Relaxed structures: bilayer CuInP2Se6

The layers stand free in vacuum.

One layer alone (CuInP2Se6), relaxed in r2SCAN+rVV10:
10
Lattice="6.4225 0 0 -3.2113 5.5621 0 0 0 25.92" pbc="T T F"
Se 0.917 1.802 14.583
Se -2.109 3.867 14.583
Se 1.192 5.455 14.583
Cu 3.211 1.854 15.033
P 0 3.708 15.254
In 0 0 16.596
P 0 3.708 17.502
Se 2.268 0.025 18.079
Se 5.267 1.952 18.079
Se 2.098 3.586 18.079
